Relaxed structures from a DFT study of the aqueous equilibrium [CuF2(H2O)4] ⇌ [CuF2(OH)(H2O)2]⁻ + H2O + H⁺

They can include metastable forms and fragments. Learned potentials proposed many of the starting structures.

A dissolved species (1 Cu, 2 F, 6 H and 3 O atoms, doublet), relaxed in B3LYP-D4 in a continuum of water:
12
pbc="F F F"
Cu 0.385 -0.295 -0.289
F 1.732 0.008 0.98
F -0.855 -0.708 -1.635
O -0.095 -2.076 0.655
O -1.063 1.16 0.743
O 1.33 1.016 -1.584
H 0.016 -2.037 1.62
H 1.779 1.742 -1.121
H -1.989 0.895 0.628
H 0.712 1.438 -2.204
H -1.02 -2.332 0.505
H -0.932 1.188 1.704

A dissolved species (1 Cu, 2 F, 4 H and 2 O atoms, doublet), relaxed in B3LYP-D4 in a continuum of water:
9
pbc="F F F"
Cu -0.016 0.141 0.002
F -0.016 0.171 -1.859
F -0.013 0.074 1.863
O -2.027 -0.019 -0.001
O 1.977 0.449 0.011
H 2.422 0.061 0.784
H -2.377 -0.464 -0.792
H 2.428 0.094 -0.774
H -2.377 -0.506 0.765

A dissolved species (1 Cu, 2 F, 8 H and 4 O atoms, doublet), relaxed in B3LYP-D4 in a continuum of water:
15
pbc="F F F"
Cu 0.164 0.073 0.031
F -0.688 1.699 0.42
F 1.021 -1.549 -0.358
O 1.469 0.329 1.852
O -1.14 -0.178 -1.809
O -1.347 -1.022 1.277
O 1.671 1.175 -1.19
H 1.269 1.969 -1.578
H -2.21 -0.579 1.241
H 0.976 0.784 2.553
H -1.319 -1.116 -1.983
H -1.511 -1.912 0.925
H 1.956 0.644 -1.95
H -2.015 0.217 -1.666
H 1.7 -0.533 2.233

A dissolved species (1 Cu, 2 F, 8 H and 4 O atoms, doublet), relaxed in B3LYP-D4 in a continuum of water:
15
pbc="F F F"
Cu 0.022 -0.114 0.05
F 1.582 0.854 0.443
F -1.536 -1.084 -0.342
O 0.969 -0.822 -1.876
O -0.89 0.575 2.001
O 0.899 -1.889 1.089
O -0.844 1.679 -0.983
H 1.558 -1.586 1.734
H 1.61 -0.164 -2.19
H -1.84 0.747 1.902
H -1.421 1.409 -1.716
H -0.51 1.43 2.258
H -0.148 2.213 -1.398
H 0.317 -0.892 -2.59
H 0.233 -2.357 1.617

A dissolved species (1 Cu, 2 F, 4 H and 2 O atoms, doublet), relaxed in B3LYP-D4 in a continuum of water:
9
pbc="F F F"
Cu -0.603 -0.429 -0.24
F -2.198 -0.933 0.598
F -0.939 -1.306 -1.856
O -0.129 0.602 1.421
O 1.171 0.145 -1
H -0.695 0.33 2.164
H 0.789 0.51 1.729
H 1.187 0.006 -1.962
H 1.416 1.075 -0.855

A dissolved species (1 Cu, 2 F, 4 H and 2 O atoms, doublet), relaxed in B3LYP-D4 in a continuum of water:
9
pbc="F F F"
Cu -0.512 -0.593 -0.153
F -1.935 -1.268 0.858
F -0.966 -1.452 -1.75
O 0.151 0.302 1.522
O 1.073 0.194 -1.111
H -0.558 0.347 2.186
H 0.503 1.205 1.434
H 0.957 0.143 -2.076
H 1.288 1.121 -0.91

A dissolved species with 12 outer waters (1 Cu, 2 F, 32 H and 16 O atoms, doublet), relaxed in B3LYP-D4 in a continuum of water:
51
pbc="F F F"
Cu 0.339 -0.001 0.486
F 2.166 0.56 0.853
F -1.527 -0.517 0.135
O 0.826 -0.693 -1.338
O -0.136 0.578 2.367
O 0.868 -2.205 1.569
O -0.15 2.241 -0.406
H 1.6 -1.953 2.173
H 1.769 -0.583 -1.64
H -1.024 0.217 2.62
H -1.003 2.116 -0.877
H -0.213 1.568 2.4
H 0.498 2.557 -1.082
H 0.257 -0.343 -2.081
H 0.135 -2.549 2.121
O -1.937 -3.169 -0.122
H -1.854 -2.188 -0.095
H -1.056 -3.45 -0.455
O 1.745 3.045 -2.213
H 1.861 4.006 -2.235
H 2.544 2.697 -1.75
O -0.679 0.274 -3.336
H -1.44 0.656 -2.832
H -1.06 -0.43 -3.882
O -2.581 -0.604 2.612
H -2.324 -1.53 2.815
H -2.445 -0.557 1.641
O -2.461 1.276 -1.565
H -2.316 0.562 -0.901
H -3.421 1.497 -1.562
O 3.72 1.771 -0.817
H 3.174 1.364 -0.09
H 4.514 2.139 -0.403
O 0.787 -3.494 -0.85
H 0.96 -3.219 0.08
H 0.778 -2.622 -1.295
O -1.542 -3.199 2.587
H -1.765 -3.353 1.633
H -1.708 -4.037 3.044
O 2.991 -0.953 2.859
H 2.794 -0.323 2.122
H 3.865 -1.318 2.655
O 3.322 -0.467 -2.309
H 3.881 -1.203 -2.018
H 3.663 0.325 -1.831
O -5.133 1.98 -1.629
H -5.475 2.234 -0.757
H -5.714 1.256 -1.914
O -0.33 3.255 2.08
H 0.477 3.736 2.319
H -0.239 3.052 1.113

A dissolved species with 12 outer waters (1 Cu, 2 F, 30 H and 15 O atoms, doublet), relaxed in B3LYP-D4 in a continuum of water:
48
pbc="F F F"
Cu 1.449 -0.737 -0.456
F 2.58 0.165 0.844
F 0.639 -1.827 -1.84
O 1.469 -2.367 0.745
O -0.487 0.122 0.343
O 1.826 0.718 -1.777
H 1.5 -2.085 1.693
H 2.098 1.531 -1.28
H -1.329 0.044 -0.174
H 1.044 0.998 -2.342
H 0.635 -2.879 0.603
H -0.706 -0.046 1.289
O -1.957 2.864 -1.595
H -2.421 3.691 -1.792
H -1.409 3.033 -0.788
O -0.209 1.506 -3.302
H -0.69 0.658 -3.446
H -0.823 2.05 -2.758
O -2.724 0.171 -1.209
H -2.364 -0.274 -2.012
H -2.624 1.13 -1.392
O -0.239 2.837 0.518
H -0.273 1.851 0.423
H -0.502 2.973 1.458
O -0.746 -3.529 -0.33
H -1.581 -3.111 -0.068
H -0.381 -2.944 -1.035
O -0.759 -0.027 3.075
H 0.15 -0.401 3.218
H -1.37 -0.613 3.546
O 1.753 -0.982 3.061
H 2.402 -1.138 3.787
H 2.196 -0.415 2.384
O -2.155 -2.668 -5.362
H -1.402 -3.07 -5.823
H -2.681 -3.424 -5.055
O -1.374 -0.975 -3.309
H -1.63 -1.604 -4.022
H -0.612 -1.374 -2.823
O -0.885 2.745 3.222
H -0.891 1.759 3.254
H -1.784 3.009 3.467
O 2.49 2.695 0.016
H 2.648 1.856 0.506
H 1.554 2.909 0.236
O 3.577 -1.437 5.08
H 3.658 -2.378 5.303
H 3.34 -1.01 5.919

A dissolved species (1 Cu, 2 F, 3 H and 2 O atoms, charge -1, doublet), relaxed in B3LYP-D4 in a continuum of water:
8
pbc="F F F"
Cu -0.314 -0.113 -0.244
F 0.649 -1.065 -1.587
F -1.041 0.911 1.186
O 1.531 0.621 0.325
O -2.004 -0.762 -0.834
H 1.597 0.789 1.28
H -2.662 -0.379 -0.234
H 2.244 -0.002 0.108

A dissolved species (1 Cu, 2 F, 1 H and 1 O atoms, charge -1, doublet), relaxed in B3LYP-D4 in a continuum of water:
5
pbc="F F F"
Cu 0.042 0.358 -0.408
F -0.199 1.287 -1.989
F -1.271 -0.991 -0.45
O 0.89 0.06 1.192
H 0.539 -0.714 1.656

A dissolved species (1 Cu, 2 F, 3 H and 2 O atoms, charge -1, doublet), relaxed in B3LYP-D4 in a continuum of water:
8
pbc="F F F"
Cu -0.467 0.074 -0.405
F -1.902 1.028 -1.234
F -0.193 -1.076 -1.895
O 1.071 -1.008 0.478
O -0.552 1.098 1.187
H -1.249 1.756 1.055
H 1.663 -0.464 1.024
H 1.629 -1.407 -0.21

A dissolved species (1 Cu, 2 F, 1 H and 1 O atoms, charge -1, doublet), relaxed in B3LYP-D4 in a continuum of water:
5
pbc="F F F"
Cu -0.113 -0.211 -0.608
F -0.369 1.537 -1.134
F -0.051 -2.02 -0.983
O 0.283 -0.119 1.229
H 0.25 0.812 1.496

A dissolved species (1 Cu, 2 F, 3 H and 2 O atoms, charge -1, doublet), relaxed in B3LYP-D4 in a continuum of water:
8
pbc="F F F"
Cu 0.225 -0.092 0.331
F 0.707 -1.873 -0.152
F -0.387 1.692 0.579
O -1.164 -0.236 -1.19
O 1.446 -0.026 1.791
H -0.905 -0.915 -1.836
H 1.358 0.862 2.169
H -1.281 0.587 -1.692

A dissolved species (1 Cu, 2 F, 1 H and 1 O atoms, charge -1, doublet), relaxed in B3LYP-D4 in a continuum of water:
5
pbc="F F F"
Cu 0.108 0.091 -0.456
F 0.376 0.945 -2.079
F 1.504 0.8 0.583
O -0.793 -1.123 0.585
H -1.195 -0.713 1.366

A dissolved species with 12 outer waters (1 Cu, 2 F, 27 H and 14 O atoms, charge -1, doublet), relaxed in B3LYP-D4 in a continuum of water:
44
pbc="F F F"
Cu -0.534 0.118 0.205
F -2.25 1.128 0.187
F -1.126 -0.807 -1.393
O 1.359 -0.605 -0.068
O 0.141 1.201 1.65
H -0.503 1.886 1.894
H 2.021 0 0.349
H 1.68 -0.803 -0.985
O 0.405 -0.539 3.575
H 0.283 0.206 2.897
H -0.025 -0.232 4.388
O -1.086 0.961 -3.366
H -1.127 0.261 -2.668
H -1.318 1.781 -2.874
O 0.116 -2.995 -2.135
H 0.975 -2.587 -2.37
H -0.424 -2.204 -1.884
O 2.271 -1.229 -2.545
H 3.23 -1.351 -2.606
H 2.046 -0.486 -3.167
O 3.152 -0.556 3.549
H 2.17 -0.585 3.671
H 3.496 -0.173 4.37
O -2.359 2.835 2.222
H -2.375 3.723 1.836
H -2.432 2.226 1.451
O -1.852 3.038 -1.648
H -1.1 3.565 -1.339
H -2.005 2.373 -0.935
O 1.49 0.803 -4.149
H 1.941 1.626 -3.907
H 0.543 0.932 -3.865
O -1.182 -1.69 1.547
H -0.698 -1.476 2.372
H -0.728 -2.489 1.185
O 2.781 1.222 1.388
H 3.047 0.664 2.152
H 1.817 1.411 1.561
O -4.389 -0.277 -0.574
H -3.6 0.245 -0.295
H -5.142 0.306 -0.401
O 0.098 -3.894 0.446
H 1.006 -3.912 0.785
H 0.186 -3.623 -0.505

A dissolved species with 12 outer waters (1 Cu, 2 F, 27 H and 14 O atoms, charge -1, doublet), relaxed in B3LYP-D4 in a continuum of water:
44
pbc="F F F"
Cu -0.986 -0.071 -0.103
F -2.725 0.772 -0.505
F -1.49 -1.576 -1.222
O 0.961 -0.723 -0.126
O -0.388 1.492 0.866
H -1.041 2.208 0.792
H 1.579 0.034 -0.004
H 1.293 -1.239 -0.906
O 1 -0.963 -4.443
H 0.036 -0.838 -4.22
H 1.36 -0.066 -4.522
O 2.174 1.65 0.562
H 1.175 1.784 0.648
H 2.496 2.324 -0.054
O -2.87 3.163 0.591
H -2.916 2.279 0.149
H -2.841 3.802 -0.137
O -0.106 -3.803 -1.126
H 0.725 -3.459 -1.513
H -0.698 -3.01 -1.172
O 3.36 3.147 4.826
H 2.912 3.929 4.472
H 3.062 2.403 4.244
O -0.178 0.626 3.326
H -0.68 1.181 3.942
H -0.292 1.049 2.414
O 1.918 -2.176 -2.206
H 2.884 -2.25 -2.239
H 1.644 -1.74 -3.058
O -2.665 1.665 -2.995
H -3.58 1.803 -3.283
H -2.735 1.351 -2.057
O -1.598 -0.803 -3.745
H -1.574 -1.145 -2.817
H -1.973 0.101 -3.637
O -0.004 -3.628 1.596
H -0.411 -4.424 1.97
H 0.005 -3.776 0.615
O 2.578 1.035 3.256
H 1.62 0.856 3.406
H 2.604 1.3 2.31
O -1.528 -1.322 1.814
H -1.108 -0.783 2.517
H -1.001 -2.157 1.777

A dissolved species with 12 outer waters (1 Cu, 2 F, 31 H and 16 O atoms, charge -1, doublet), relaxed in B3LYP-D4 in a continuum of water:
50
pbc="F F F"
Cu -0.018 0.022 -0.861
F -1.915 0.371 -1.323
F 0.208 -1.099 -2.447
O 1.863 -0.583 -0.283
O -0.173 1.165 0.684
H -0.996 1.666 0.605
H 1.812 -1.028 0.599
H 2.52 0.152 -0.167
O -0.852 -2.15 0.488
H -1.037 -2.978 -0.014
H -0.044 -2.32 1.009
O 0.791 1.878 -2.256
H 1.492 1.431 -2.771
H 1.214 2.644 -1.809
O -1.577 -2.842 -3.274
H -0.87 -2.201 -3.007
H -2.405 -2.335 -3.11
O 2.337 -0.074 -3.605
H 2.219 -0.083 -4.566
H 1.55 -0.555 -3.242
O -2.606 -1.144 2.386
H -2.036 -1.598 1.723
H -3.014 -0.416 1.864
O 3.658 1.406 0.135
H 3.065 1.946 0.721
H 4.364 1.081 0.713
O 1.78 4.144 -0.915
H 2.698 4.348 -1.151
H 1.826 3.807 0.009
O -3.546 0.879 0.692
H -4.45 0.767 0.362
H -2.961 0.699 -0.088
O -3.66 -1.136 -2.576
H -3.009 -0.563 -2.091
H -4.223 -1.513 -1.884
O 1.185 2.255 4.189
H 0.612 1.497 3.921
H 0.581 2.897 4.591
O 1.738 2.762 1.459
H 1.656 2.744 2.437
H 0.993 2.158 1.138
O -0.156 0.124 3.073
H -1.04 -0.299 3.125
H -0.167 0.527 2.143
O -1.507 -4.361 -1.031
H -0.802 -5.02 -1.116
H -1.525 -3.885 -1.905
O 1.433 -1.821 2.1
H 2.073 -2.223 2.704
H 0.921 -1.145 2.62

A dissolved species with 12 outer waters (1 Cu, 2 F, 31 H and 16 O atoms, charge -1, doublet), relaxed in B3LYP-D4 in a continuum of water:
50
pbc="F F F"
Cu -0.286 1.211 0.126
F -2.165 1.8 0.098
F -0.39 0.737 -1.752
O 1.623 0.425 0.182
O -0.239 1.186 2.057
H -0.936 1.77 2.4
H 2.03 0.755 1.019
H 2.235 0.747 -0.534
O -0.594 -1.488 2.341
H 0.14 -1.847 1.792
H -0.483 -0.499 2.294
O 0.396 3.419 -0.287
H 1.346 3.51 -0.025
H -0.089 3.998 0.319
O 3.324 1.443 -1.659
H 4.134 0.92 -1.756
H 2.752 1.208 -2.446
O -2.669 -2.02 0.657
H -3.276 -1.242 0.708
H -1.935 -1.823 1.298
O 0.592 -3.21 -1.84
H 0.337 -4.132 -1.996
H -0.257 -2.68 -1.87
O 1.498 -2.322 0.651
H 1.177 -2.733 -0.183
H 1.625 -1.377 0.415
O 1.57 0.678 -3.521
H 0.809 0.7 -2.888
H 1.784 -0.28 -3.621
O 2.249 1.726 2.508
H 2.602 1.254 3.276
H 1.245 1.581 2.504
O 2.209 -2.023 -3.719
H 1.655 -2.493 -3.047
H 3.122 -2.156 -3.425
O -3.905 -4.403 1.21
H -4.029 -4.437 2.17
H -3.465 -3.532 1.045
O -1.57 -1.652 -1.846
H -1.972 -1.78 -0.952
H -1.166 -0.751 -1.821
O 3.062 3.4 0.392
H 2.933 2.846 1.191
H 3.27 2.763 -0.322
O -4.207 0.245 0.61
H -3.45 0.86 0.423
H -4.552 0.523 1.472
O -2.42 3.308 2.257
H -2.408 2.792 1.414
H -3.258 3.075 2.682
